Relaxed structures from a DFT study of interstitial Ga inside the layer in free-standing monolayer GaS

They can include metastable forms and reference structures, such as a clean host or a free molecule. Learned potentials proposed many of the starting structures, and made any amorphous part.

A slab (Ga73S72, charge +2, net moment 1 μB), relaxed in r2SCAN+rVV10:
145
Lattice="21.4627 0 0 -10.7314 18.5873 0 0 0 21" pbc="T T F"
S 0.036 2.085 8.207
S 3.597 2.07 8.197
S 7.162 2.068 8.202
S 10.727 2.068 8.201
S 14.292 2.07 8.194
S 17.854 2.085 8.205
S 1.802 5.178 8.197
S 5.375 5.169 8.202
S 8.945 5.167 8.2
S 12.515 5.169 8.201
S 16.087 5.178 8.195
S -1.786 5.259 8.194
S -3.581 8.282 8.198
S 0.008 8.282 8.198
S 3.583 8.267 8.203
S 7.158 8.261 8.201
S 10.732 8.261 8.2
S 14.306 8.267 8.202
S -5.362 11.361 8.2
S -1.787 11.363 8.203
S 1.789 11.361 8.2
S 5.366 11.354 8.202
S 8.945 11.352 8.202
S 12.524 11.354 8.203
S -7.138 14.442 8.199
S 3.565 14.442 8.197
S 7.15 14.441 8.196
S 10.739 14.441 8.197
S -3.573 14.457 8.204
S -0.001 14.456 8.203
S -8.858 17.507 8.199
S 5.285 17.508 8.193
S 8.945 17.518 8.209
S -5.343 17.551 8.199
S -1.787 17.554 8.199
S 1.77 17.551 8.196
Ga -1.787 3.224 9.145
Ga -10.62 18.526 9.15
Ga 7.047 18.526 9.145
Ga 3.652 0.02 9.285
Ga 7.175 0.007 9.28
Ga 10.716 0.007 9.279
Ga 14.239 0.019 9.281
Ga 1.859 3.139 9.283
Ga 5.396 3.114 9.28
Ga 8.945 3.109 9.28
Ga 12.494 3.114 9.279
Ga 16.03 3.139 9.28
Ga 3.606 6.214 9.28
Ga 7.166 6.203 9.281
Ga 10.724 6.203 9.28
Ga 14.284 6.214 9.279
Ga 17.836 6.25 9.282
Ga 0.053 6.25 9.284
Ga -1.787 9.309 9.28
Ga 1.804 9.308 9.28
Ga 5.377 9.29 9.281
Ga 8.945 9.284 9.281
Ga 12.513 9.29 9.281
Ga 16.086 9.307 9.28
Ga -3.575 12.393 9.281
Ga 0.002 12.393 9.281
Ga 3.575 12.374 9.28
Ga 7.155 12.361 9.279
Ga 10.735 12.361 9.28
Ga 14.315 12.374 9.281
Ga 5.346 15.418 9.282
Ga 8.945 15.411 9.284
Ga 12.543 15.417 9.286
Ga -5.351 15.484 9.282
Ga -1.786 15.491 9.28
Ga 1.778 15.484 9.28
Ga 19.676 1.035 10.505
Ga 3.653 0.02 11.719
Ga 7.175 0.007 11.72
Ga 10.715 0.007 11.719
Ga 14.238 0.02 11.714
Ga 1.859 3.138 11.717
Ga 5.395 3.114 11.722
Ga 8.945 3.11 11.72
Ga 12.494 3.114 11.72
Ga 16.03 3.139 11.715
Ga 3.605 6.214 11.722
Ga 7.166 6.203 11.721
Ga 10.724 6.203 11.72
Ga 14.284 6.214 11.721
Ga 0.054 6.251 11.717
Ga 17.835 6.25 11.716
Ga -1.787 9.309 11.719
Ga 1.804 9.308 11.72
Ga 5.376 9.29 11.72
Ga 8.945 9.284 11.721
Ga 12.513 9.29 11.72
Ga 16.085 9.307 11.72
Ga -3.575 12.392 11.719
Ga 0.002 12.393 11.719
Ga 3.574 12.374 11.72
Ga 7.155 12.361 11.721
Ga 10.735 12.361 11.722
Ga 14.315 12.374 11.721
Ga 5.347 15.419 11.715
Ga 8.944 15.411 11.717
Ga 12.543 15.417 11.719
Ga -5.351 15.483 11.72
Ga -1.786 15.491 11.719
Ga 1.778 15.483 11.718
Ga -1.788 3.228 11.854
Ga -10.617 18.523 11.853
Ga 7.044 18.525 11.85
S 0.034 2.084 12.792
S 3.596 2.07 12.805
S 7.162 2.068 12.799
S 10.727 2.068 12.798
S 14.293 2.07 12.802
S 17.854 2.086 12.791
S 1.802 5.178 12.805
S 5.375 5.169 12.8
S 8.945 5.166 12.801
S 12.515 5.168 12.799
S 16.087 5.178 12.803
S -1.787 5.262 12.807
S -3.582 8.282 12.801
S 0.008 8.282 12.803
S 3.583 8.267 12.799
S 7.158 8.261 12.801
S 10.732 8.261 12.801
S 14.306 8.267 12.798
S -5.362 11.36 12.801
S -1.786 11.363 12.797
S 1.789 11.361 12.8
S 5.365 11.354 12.798
S 8.944 11.352 12.8
S 12.524 11.354 12.799
S -7.137 14.442 12.804
S 3.565 14.443 12.801
S 7.149 14.441 12.804
S 10.739 14.441 12.806
S -3.572 14.456 12.797
S 0 14.457 12.796
S -8.856 17.507 12.807
S 5.284 17.508 12.804
S 8.945 17.519 12.791
S -5.342 17.551 12.804
S -1.786 17.554 12.8
S 1.77 17.552 12.8

A slab (Ga73S72, charge +2, net moment 1 μB), relaxed in r2SCAN+rVV10:
145
Lattice="21.4627 0 0 -10.7314 18.5873 0 0 0 21" pbc="T T F"
S 0.077 2.091 8.148
S -1.768 5.309 8.142
S 5.249 17.464 8.147
S 3.613 2.074 8.194
S 7.167 2.066 8.206
S 10.732 2.062 8.202
S 14.304 2.052 8.178
S 1.808 5.186 8.215
S 5.383 5.169 8.203
S 8.953 5.161 8.204
S 12.528 5.158 8.211
S 16.106 5.173 8.177
S -3.583 8.285 8.213
S 0.017 8.308 8.193
S 3.588 8.269 8.203
S 7.164 8.256 8.206
S 10.738 8.254 8.205
S 14.311 8.262 8.202
S 5.365 11.346 8.205
S 8.946 11.342 8.206
S 12.525 11.347 8.208
S -5.373 11.372 8.205
S -1.796 11.372 8.206
S 1.783 11.362 8.201
S 3.545 14.419 8.196
S 7.145 14.429 8.22
S 10.741 14.421 8.198
S -7.162 14.464 8.205
S -3.589 14.464 8.209
S -0.015 14.457 8.208
S 1.765 17.547 8.215
S 8.96 17.472 8.151
S -5.376 17.558 8.204
S -1.804 17.555 8.206
S -8.961 17.564 8.264
S 17.918 2.046 8.443
Ga -1.549 3.333 9.152
Ga 7.071 18.258 9.153
Ga 3.603 0.02 9.289
Ga 7.147 0.004 9.285
Ga 10.7 0.003 9.284
Ga 14.25 0.006 9.283
Ga 21.423 0.023 9.25
Ga 1.877 3.126 9.279
Ga 5.402 3.113 9.284
Ga 8.949 3.104 9.284
Ga 12.503 3.097 9.278
Ga 15.989 3.16 9.29
Ga 3.619 6.218 9.284
Ga 7.173 6.198 9.285
Ga 10.731 6.196 9.284
Ga 14.301 6.211 9.277
Ga 17.852 6.243 9.279
Ga 0.064 6.286 9.279
Ga -1.784 9.321 9.283
Ga 1.814 9.315 9.284
Ga 5.382 9.284 9.286
Ga 8.95 9.277 9.286
Ga 12.518 9.285 9.285
Ga 16.078 9.319 9.283
Ga 7.156 12.343 9.288
Ga -3.587 12.403 9.286
Ga -0.005 12.394 9.285
Ga 3.571 12.359 9.286
Ga 10.737 12.352 9.288
Ga 14.302 12.396 9.286
Ga 5.318 15.389 9.284
Ga 8.963 15.397 9.285
Ga -5.373 15.493 9.287
Ga -1.803 15.492 9.286
Ga 1.767 15.471 9.286
Ga 12.517 15.456 9.291
Ga 19.097 1.363 10.498
Ga 3.604 0.02 11.721
Ga 7.147 0.004 11.726
Ga 10.7 0.003 11.722
Ga 14.252 0.006 11.72
Ga 1.877 3.126 11.723
Ga 5.402 3.113 11.724
Ga 8.949 3.104 11.723
Ga 12.504 3.097 11.724
Ga 15.991 3.16 11.707
Ga 3.619 6.218 11.723
Ga 7.173 6.198 11.725
Ga 10.731 6.196 11.723
Ga 14.301 6.211 11.723
Ga 17.852 6.243 11.717
Ga 0.064 6.287 11.721
Ga -1.784 9.321 11.721
Ga 1.814 9.316 11.724
Ga 5.382 9.284 11.726
Ga 8.95 9.277 11.727
Ga 12.517 9.285 11.724
Ga 16.078 9.319 11.721
Ga 7.156 12.343 11.727
Ga -3.587 12.403 11.724
Ga -0.005 12.395 11.724
Ga 3.571 12.359 11.726
Ga 10.737 12.352 11.728
Ga 14.302 12.396 11.727
Ga 5.319 15.39 11.726
Ga 8.962 15.399 11.729
Ga -5.373 15.494 11.726
Ga -1.803 15.492 11.724
Ga 1.767 15.472 11.723
Ga 12.517 15.456 11.723
Ga 21.424 0.021 11.758
Ga -1.549 3.334 11.843
Ga 7.071 18.262 11.847
S 17.919 2.048 12.556
S -8.961 17.565 12.747
S 3.612 2.076 12.813
S 7.168 2.067 12.803
S 10.734 2.063 12.803
S 14.306 2.053 12.821
S 1.807 5.186 12.788
S 5.382 5.169 12.805
S 8.954 5.161 12.804
S 12.53 5.157 12.791
S 16.107 5.173 12.82
S -3.582 8.283 12.788
S 0.016 8.307 12.811
S 3.587 8.268 12.806
S 7.163 8.255 12.807
S 10.739 8.252 12.805
S 14.312 8.26 12.802
S 5.364 11.346 12.808
S 8.946 11.341 12.809
S 12.526 11.346 12.805
S -5.373 11.371 12.804
S -1.796 11.37 12.801
S 1.783 11.362 12.809
S 3.545 14.42 12.814
S 7.144 14.429 12.793
S 10.74 14.422 12.816
S -7.162 14.464 12.809
S -3.589 14.464 12.803
S -0.014 14.458 12.802
S 1.767 17.548 12.79
S -5.376 17.559 12.808
S -1.802 17.555 12.804
S 0.076 2.093 12.851
S -1.769 5.308 12.853
S 5.251 17.466 12.857
S 8.958 17.476 12.858

A slab (Ga73S72, charge +2, net moment 1 μB), relaxed in r2SCAN+rVV10:
145
Lattice="21.4627 0 0 -10.7314 18.5873 0 0 0 21" pbc="T T F"
S 17.81 2.09 8.149
S -1.806 5.305 8.148
S -8.824 17.463 8.149
S 3.58 2.05 8.179
S 7.152 2.06 8.2
S 10.719 2.063 8.201
S 14.276 2.072 8.191
S 1.78 5.167 8.179
S 5.358 5.155 8.208
S 8.934 5.158 8.199
S 12.505 5.166 8.198
S 16.079 5.183 8.212
S -3.591 8.303 8.192
S 0.007 8.282 8.21
S 3.575 8.256 8.2
S 7.149 8.25 8.199
S 10.724 8.253 8.199
S 14.3 8.266 8.199
S 5.361 11.343 8.201
S 8.941 11.339 8.199
S 12.523 11.344 8.199
S -5.358 11.359 8.196
S -1.78 11.368 8.202
S 1.797 11.368 8.2
S -7.122 14.418 8.192
S 7.147 14.419 8.191
S 10.743 14.426 8.211
S -3.562 14.454 8.203
S 0.013 14.46 8.203
S 3.586 14.46 8.197
S -5.341 17.544 8.21
S 8.93 17.471 8.15
S -1.773 17.552 8.2
S 1.8 17.555 8.197
S 5.383 17.561 8.258
S -0.032 2.042 8.432
Ga 17.923 0.018 9.243
Ga 19.443 3.326 9.151
Ga 10.818 18.267 9.152
Ga 3.64 0.005 9.281
Ga 7.187 0 9.281
Ga 10.739 0.001 9.279
Ga 14.282 0.016 9.284
Ga 5.382 3.095 9.277
Ga 8.938 3.101 9.28
Ga 12.485 3.11 9.279
Ga 16.01 3.125 9.278
Ga 1.891 3.153 9.291
Ga 0.038 6.241 9.281
Ga 3.586 6.206 9.277
Ga 7.156 6.193 9.28
Ga 10.715 6.195 9.279
Ga 14.268 6.216 9.28
Ga 17.823 6.282 9.279
Ga -1.791 9.318 9.281
Ga 1.808 9.316 9.281
Ga 5.369 9.282 9.28
Ga 8.937 9.274 9.279
Ga 12.505 9.282 9.279
Ga 16.074 9.312 9.28
Ga 7.15 12.349 9.28
Ga 10.732 12.341 9.28
Ga -3.571 12.391 9.28
Ga 0.011 12.399 9.281
Ga 3.585 12.392 9.279
Ga 14.317 12.356 9.28
Ga 8.925 15.394 9.279
Ga 12.566 15.386 9.279
Ga -5.343 15.47 9.281
Ga -1.773 15.489 9.281
Ga 1.797 15.49 9.28
Ga 5.37 15.452 9.284
Ga 20.232 1.351 10.5
Ga 3.64 0.004 11.718
Ga 7.187 -0.001 11.719
Ga 10.739 0.001 11.72
Ga 14.282 0.016 11.716
Ga 5.382 3.095 11.723
Ga 8.938 3.101 11.719
Ga 12.485 3.11 11.72
Ga 16.01 3.125 11.721
Ga 1.891 3.153 11.708
Ga 0.038 6.241 11.718
Ga 3.586 6.206 11.723
Ga 7.156 6.193 11.719
Ga 10.715 6.195 11.72
Ga 14.268 6.216 11.719
Ga 17.823 6.282 11.72
Ga -1.791 9.318 11.718
Ga 1.808 9.316 11.719
Ga 5.369 9.282 11.719
Ga 8.937 9.274 11.72
Ga 12.505 9.282 11.72
Ga 16.074 9.312 11.719
Ga 7.15 12.349 11.72
Ga 10.732 12.341 11.719
Ga -3.571 12.391 11.719
Ga 0.011 12.399 11.719
Ga 3.585 12.392 11.72
Ga 14.317 12.356 11.72
Ga 8.925 15.394 11.722
Ga 12.566 15.386 11.721
Ga -5.343 15.47 11.718
Ga -1.773 15.489 11.719
Ga 1.797 15.49 11.719
Ga 5.37 15.452 11.716
Ga 17.923 0.018 11.757
Ga 19.444 3.327 11.849
Ga 10.818 18.266 11.848
S -0.032 2.042 12.568
S 5.383 17.56 12.742
S 3.58 2.05 12.821
S 7.153 2.06 12.799
S 10.719 2.063 12.798
S 14.276 2.072 12.809
S 1.78 5.168 12.821
S 5.358 5.155 12.791
S 8.934 5.158 12.8
S 12.505 5.166 12.801
S 16.079 5.183 12.788
S -3.591 8.303 12.808
S 0.007 8.282 12.789
S 3.575 8.257 12.799
S 7.149 8.25 12.8
S 10.724 8.253 12.8
S 14.3 8.266 12.801
S 5.361 11.343 12.798
S 8.941 11.339 12.801
S 12.523 11.343 12.801
S -5.358 11.359 12.804
S -1.78 11.368 12.797
S 1.797 11.368 12.799
S -7.122 14.418 12.808
S 7.146 14.419 12.809
S 10.743 14.426 12.789
S -3.562 14.454 12.797
S 0.013 14.46 12.796
S 3.586 14.46 12.802
S -5.341 17.544 12.79
S 8.93 17.471 12.85
S -1.773 17.552 12.799
S 1.799 17.555 12.802
S 17.81 2.09 12.851
S -1.806 5.305 12.852
S -8.824 17.463 12.851

A slab (Ga73S72, net moment 1 μB), relaxed in r2SCAN+rVV10:
145
Lattice="21.4627 0 0 -10.7314 18.5873 0 0 0 21" pbc="T T F"
S 17.896 2.159 8.109
S 5.296 17.507 8.123
S 9.019 17.513 8.122
S 0.007 2.097 8.223
S 3.587 2.068 8.193
S 7.165 2.065 8.189
S 10.741 2.06 8.193
S 14.315 2.064 8.194
S -1.781 5.198 8.174
S 1.793 5.177 8.195
S 5.373 5.162 8.187
S 8.952 5.158 8.189
S 12.529 5.159 8.193
S 16.103 5.182 8.209
S -3.581 8.271 8.2
S -0.001 8.272 8.187
S 3.58 8.26 8.179
S 7.159 8.256 8.188
S 10.737 8.253 8.19
S 14.308 8.265 8.187
S 5.355 11.35 8.196
S 8.947 11.35 8.193
S -5.372 11.364 8.187
S -1.797 11.364 8.187
S 1.779 11.356 8.188
S 12.519 11.353 8.194
S 3.553 14.436 8.174
S 7.131 14.436 8.228
S 10.752 14.435 8.156
S -7.158 14.46 8.197
S -3.585 14.459 8.186
S -0.01 14.455 8.2
S 1.775 17.539 8.206
S -8.914 17.551 8.164
S -5.36 17.559 8.192
S -1.791 17.553 8.185
Ga 17.907 0.003 8.98
Ga 8.949 15.457 9.249
Ga 0.03 0.015 9.251
Ga 3.581 -0.002 9.265
Ga 7.159 0.001 9.265
Ga -1.772 3.134 9.304
Ga 1.817 3.118 9.275
Ga 5.378 3.098 9.263
Ga 8.954 3.095 9.265
Ga 12.526 3.095 9.271
Ga 16.1 3.109 9.261
Ga -3.559 6.208 9.275
Ga 0 6.211 9.265
Ga 3.588 6.201 9.261
Ga 7.163 6.191 9.262
Ga 10.74 6.189 9.266
Ga 14.306 6.207 9.271
Ga -1.789 9.303 9.265
Ga 1.793 9.292 9.255
Ga 5.366 9.283 9.262
Ga 8.949 9.283 9.264
Ga 12.521 9.29 9.266
Ga 16.089 9.303 9.266
Ga -3.586 12.396 9.262
Ga -0.009 12.388 9.265
Ga 3.564 12.389 9.266
Ga 7.151 12.357 9.275
Ga 10.735 12.393 9.265
Ga 14.304 12.393 9.265
Ga -5.369 15.494 9.264
Ga -1.801 15.492 9.264
Ga 1.789 15.468 9.275
Ga 5.346 15.456 9.313
Ga 12.508 15.495 9.258
Ga -0.01 18.583 9.27
Ga 3.565 18.582 9.261
Ga 6.896 17.215 11.116
Ga 18.894 0.874 11.157
Ga 0.075 0.025 11.682
Ga 3.587 0.002 11.707
Ga 7.16 0.002 11.702
Ga 1.833 3.128 11.708
Ga 5.387 3.099 11.701
Ga 8.961 3.093 11.703
Ga 12.547 3.082 11.708
Ga 16.139 3.104 11.702
Ga -3.571 6.234 11.718
Ga 3.595 6.203 11.698
Ga 7.167 6.189 11.699
Ga 10.745 6.182 11.704
Ga 14.309 6.207 11.705
Ga 0.025 6.253 11.706
Ga -1.792 9.31 11.702
Ga 1.793 9.288 11.689
Ga 5.368 9.275 11.699
Ga 8.953 9.276 11.702
Ga 12.52 9.289 11.703
Ga 16.083 9.312 11.702
Ga 3.537 12.339 11.708
Ga 7.15 12.337 11.708
Ga -3.592 12.399 11.7
Ga -0.018 12.384 11.702
Ga 10.734 12.387 11.708
Ga 14.3 12.396 11.7
Ga 8.964 15.415 11.68
Ga -5.375 15.495 11.7
Ga -1.815 15.492 11.7
Ga 1.753 15.463 11.719
Ga 12.506 15.496 11.706
Ga 3.59 18.546 11.701
Ga -0.008 18.58 11.704
Ga -1.713 3.324 11.778
Ga 5.184 15.299 11.79
S 8.918 17.577 12.673
S 14.35 2.041 12.759
S 0.042 2.113 12.776
S 3.603 2.07 12.781
S 7.171 2.066 12.778
S 10.749 2.058 12.778
S 17.95 2.2 12.821
S 1.804 5.192 12.779
S 5.378 5.163 12.775
S 8.954 5.156 12.777
S 12.535 5.15 12.779
S 16.101 5.18 12.767
S 10.739 8.247 12.779
S -3.589 8.297 12.78
S 0.009 8.299 12.782
S 3.579 8.26 12.776
S 7.16 8.251 12.775
S 14.307 8.268 12.784
S 1.756 11.327 12.782
S 5.348 11.332 12.779
S 8.952 11.335 12.782
S -5.378 11.372 12.78
S -1.807 11.368 12.78
S 12.519 11.353 12.777
S -0.043 14.447 12.779
S 7.132 14.398 12.772
S 10.748 14.437 12.817
S -7.164 14.463 12.769
S -3.596 14.46 12.779
S 5.286 17.427 12.803
S 1.774 17.541 12.769
S -8.915 17.552 12.809
S -5.359 17.558 12.777
S -1.795 17.552 12.782
S -1.754 5.329 12.877
S 3.435 14.335 12.891

A slab (Ga73S72, net moment 1 μB), relaxed in r2SCAN+rVV10:
145
Lattice="21.4627 0 0 -10.7314 18.5873 0 0 0 21" pbc="T T F"
S -8.657 17.44 7.636
S 0.009 2.223 7.895
S 8.811 17.521 7.93
S 3.573 2.069 8.217
S 7.169 2.075 8.17
S 10.744 2.067 8.213
S 14.32 2.066 8.223
S 1.798 5.165 8.235
S 5.374 5.171 8.182
S 8.95 5.172 8.202
S 12.524 5.165 8.215
S 16.098 5.152 8.215
S -3.57 8.247 8.207
S 0.005 8.26 8.198
S 3.582 8.266 8.206
S 7.157 8.272 8.213
S 10.732 8.268 8.21
S 14.31 8.259 8.213
S -5.356 11.347 8.19
S -1.777 11.348 8.204
S 1.8 11.358 8.218
S 5.372 11.37 8.223
S 8.943 11.373 8.207
S 12.515 11.363 8.187
S -7.13 14.434 8.184
S -3.544 14.441 8.164
S 0.02 14.455 8.211
S 3.587 14.461 8.224
S -5.309 17.553 8.19
S -1.759 17.553 8.185
S 1.809 17.555 8.219
S 17.899 2.042 8.314
S -1.788 5.139 8.257
S 7.164 14.473 8.291
S 10.716 14.494 8.29
S 5.392 17.567 8.324
Ga -10.54 18.575 8.393
Ga -7.202 18.518 9.147
Ga 1.734 3.061 9.243
Ga -5.333 15.467 9.232
Ga -8.918 15.632 9.166
Ga 7.194 0.014 9.253
Ga 14.302 0.014 9.321
Ga -1.713 3.041 9.289
Ga 5.389 3.106 9.253
Ga 8.947 3.104 9.269
Ga 12.528 3.101 9.292
Ga 16.086 3.105 9.321
Ga 0.004 6.207 9.288
Ga 3.597 6.202 9.277
Ga 7.157 6.2 9.274
Ga 10.734 6.203 9.283
Ga 14.312 6.195 9.29
Ga 17.876 6.19 9.296
Ga -5.357 9.291 9.277
Ga -1.782 9.286 9.28
Ga 1.79 9.29 9.283
Ga 5.366 9.301 9.288
Ga 8.946 9.308 9.285
Ga 12.521 9.304 9.277
Ga -7.149 12.382 9.26
Ga -3.569 12.389 9.263
Ga 0.006 12.388 9.283
Ga 3.582 12.396 9.299
Ga 7.163 12.391 9.311
Ga 10.737 12.383 9.288
Ga -1.779 15.488 9.264
Ga 1.8 15.49 9.297
Ga 5.356 15.478 9.342
Ga 8.958 15.618 9.314
Ga 0.014 18.584 9.281
Ga 7.254 18.546 9.351
Ga 10.733 17.66 10.498
Ga -7.251 18.547 11.646
Ga 7.163 0.015 11.68
Ga 14.271 0.014 11.748
Ga 1.715 3.043 11.712
Ga 5.379 3.105 11.682
Ga 8.936 3.102 11.708
Ga 12.517 3.104 11.732
Ga 16.075 3.107 11.749
Ga -0.003 6.207 11.716
Ga 3.588 6.191 11.708
Ga 7.152 6.196 11.713
Ga 10.73 6.203 11.719
Ga 14.307 6.2 11.729
Ga 17.867 6.202 11.726
Ga -5.364 9.301 11.714
Ga -1.789 9.29 11.72
Ga 1.784 9.286 11.723
Ga 5.358 9.292 11.725
Ga 8.943 9.304 11.724
Ga 12.518 9.308 11.717
Ga -3.581 12.396 11.702
Ga -0.005 12.389 11.719
Ga 3.571 12.389 11.739
Ga 7.152 12.382 11.741
Ga 10.727 12.384 11.714
Ga 14.302 12.391 11.69
Ga -5.354 15.478 11.66
Ga -1.798 15.49 11.704
Ga 1.781 15.488 11.737
Ga -8.956 15.617 11.684
Ga -0.012 18.584 11.719
Ga -1.733 3.061 11.758
Ga 5.335 15.468 11.77
Ga 8.922 15.634 11.833
Ga 7.204 18.519 11.851
Ga 10.54 18.575 12.603
S 3.565 2.041 12.687
S 1.79 5.138 12.746
S -7.163 14.473 12.71
S 10.749 14.494 12.712
S -5.391 17.568 12.677
S 7.145 2.066 12.778
S 10.72 2.067 12.787
S 14.295 2.075 12.832
S 17.891 2.068 12.784
S -1.797 5.164 12.768
S 5.366 5.152 12.787
S 8.94 5.165 12.786
S 12.513 5.172 12.8
S 16.09 5.171 12.82
S 3.572 8.248 12.795
S -3.581 8.266 12.797
S -0.003 8.26 12.806
S 7.154 8.259 12.789
S 10.733 8.268 12.792
S 14.307 8.272 12.789
S 1.779 11.349 12.798
S 5.358 11.348 12.811
S -5.371 11.37 12.778
S -1.798 11.359 12.784
S 8.949 11.363 12.815
S 12.522 11.373 12.794
S 3.546 14.442 12.837
S 7.134 14.435 12.816
S -3.585 14.461 12.777
S -0.018 14.455 12.789
S -1.807 17.555 12.782
S 1.761 17.553 12.816
S 5.312 17.553 12.811
S -0.008 2.221 13.102
S -8.81 17.521 13.065
S 8.658 17.441 13.364

A slab (Ga73S72, net moment 1 μB), relaxed in r2SCAN+rVV10:
145
Lattice="21.4627 0 0 -10.7314 18.5873 0 0 0 21" pbc="T T F"
S -8.641 17.266 7.633
S 8.681 17.347 7.795
S 8.933 11.325 8.229
S 12.531 11.321 8.225
S -7.078 14.35 8.212
S -3.549 14.442 8.234
S 3.556 14.447 8.245
S 7.097 14.375 8.226
S 10.728 14.424 8.236
S 3.527 2.105 8.334
S 7.148 2.071 8.256
S 10.734 2.067 8.279
S 14.323 2.074 8.274
S 1.786 5.216 8.335
S 5.352 5.169 8.293
S 8.938 5.159 8.282
S 12.526 5.158 8.285
S 16.115 5.157 8.308
S -3.563 8.247 8.303
S 7.144 8.249 8.283
S 10.732 8.24 8.269
S 14.322 8.241 8.287
S -0.003 8.264 8.324
S 3.571 8.265 8.301
S -5.336 11.315 8.257
S -1.78 11.35 8.287
S 5.345 11.331 8.262
S 1.784 11.353 8.288
S 0.003 14.455 8.27
S -5.369 17.566 8.259
S -1.789 17.557 8.26
S 1.787 17.558 8.263
S 5.36 17.563 8.279
S -0.008 2.12 8.382
S 17.945 2.089 8.367
S -1.78 5.16 8.396
Ga 10.773 17.848 8.527
Ga -8.847 15.482 9.168
Ga 8.872 15.469 9.217
Ga -7.343 18.533 9.22
Ga 7.142 0.002 9.328
Ga 14.298 0.01 9.343
Ga 8.934 3.091 9.348
Ga 8.943 9.277 9.338
Ga 12.521 9.275 9.337
Ga 7.142 12.337 9.325
Ga 10.735 12.339 9.291
Ga 14.33 12.325 9.32
Ga -3.574 12.391 9.337
Ga 3.575 12.391 9.343
Ga -5.338 15.484 9.289
Ga -1.788 15.491 9.332
Ga 1.787 15.492 9.338
Ga 5.343 15.471 9.31
Ga 7.239 18.54 9.275
Ga -0.005 18.583 9.342
Ga 5.373 3.095 9.353
Ga 12.525 3.094 9.355
Ga 16.098 3.094 9.381
Ga -3.582 6.205 9.409
Ga 0.005 6.223 9.437
Ga 3.586 6.217 9.394
Ga 7.149 6.187 9.361
Ga 10.73 6.184 9.354
Ga 14.314 6.183 9.369
Ga -5.352 9.277 9.364
Ga -1.79 9.299 9.386
Ga 1.789 9.3 9.383
Ga 5.361 9.288 9.364
Ga 0.001 12.396 9.357
Ga -1.753 3.11 9.514
Ga 1.779 3.171 9.453
Ga 0.644 0.664 10.248
Ga -8.946 15.588 11.647
Ga 10.733 12.371 11.718
Ga 14.298 12.385 11.747
Ga -5.358 15.492 11.721
Ga 5.362 15.488 11.74
Ga 8.95 15.568 11.678
Ga -7.253 18.544 11.708
Ga 7.222 18.572 11.744
Ga 7.146 0.008 11.76
Ga 10.726 -0.002 11.78
Ga 14.298 0.015 11.773
Ga 5.37 3.102 11.784
Ga 8.932 3.093 11.787
Ga 12.519 3.097 11.794
Ga 16.089 3.107 11.814
Ga -3.597 6.232 11.841
Ga 3.585 6.223 11.83
Ga 7.151 6.194 11.8
Ga 10.728 6.192 11.791
Ga 14.305 6.195 11.807
Ga -5.371 9.312 11.801
Ga -1.796 9.317 11.823
Ga 1.795 9.317 11.821
Ga 5.373 9.311 11.8
Ga 8.945 9.295 11.777
Ga 12.516 9.296 11.776
Ga -3.585 12.409 11.777
Ga 0 12.409 11.793
Ga 3.585 12.408 11.783
Ga 7.167 12.388 11.755
Ga -1.796 15.498 11.771
Ga 1.792 15.499 11.777
Ga 1.715 3.127 11.934
Ga 0.009 6.24 11.875
Ga -1.734 3.138 11.974
Ga -0.035 0.224 12.438
S -7.19 14.484 12.741
S 10.741 14.492 12.677
S 3.568 2.023 12.797
S 8.956 11.372 12.836
S 12.509 11.372 12.835
S -3.591 14.473 12.842
S 3.589 14.475 12.85
S 7.189 14.483 12.77
S -5.392 17.556 12.778
S -1.801 17.56 12.847
S 5.387 17.565 12.782
S 17.878 2.035 12.859
S 7.147 2.06 12.865
S 10.726 2.062 12.856
S 14.303 2.063 12.878
S -1.813 5.247 12.949
S 5.368 5.158 12.883
S 8.942 5.159 12.866
S 12.513 5.161 12.872
S 16.087 5.165 12.902
S -3.593 8.3 12.904
S 0 8.317 12.917
S 3.593 8.296 12.894
S 7.162 8.268 12.864
S 10.73 8.264 12.855
S 14.299 8.271 12.865
S -5.38 11.386 12.855
S -1.797 11.392 12.87
S 1.797 11.392 12.872
S 5.381 11.386 12.858
S -0.001 14.477 12.853
S 1.79 17.56 12.855
S 1.813 5.239 12.954
S -8.901 17.502 12.999
S 8.875 17.513 12.996
S -0.01 2.346 13.367
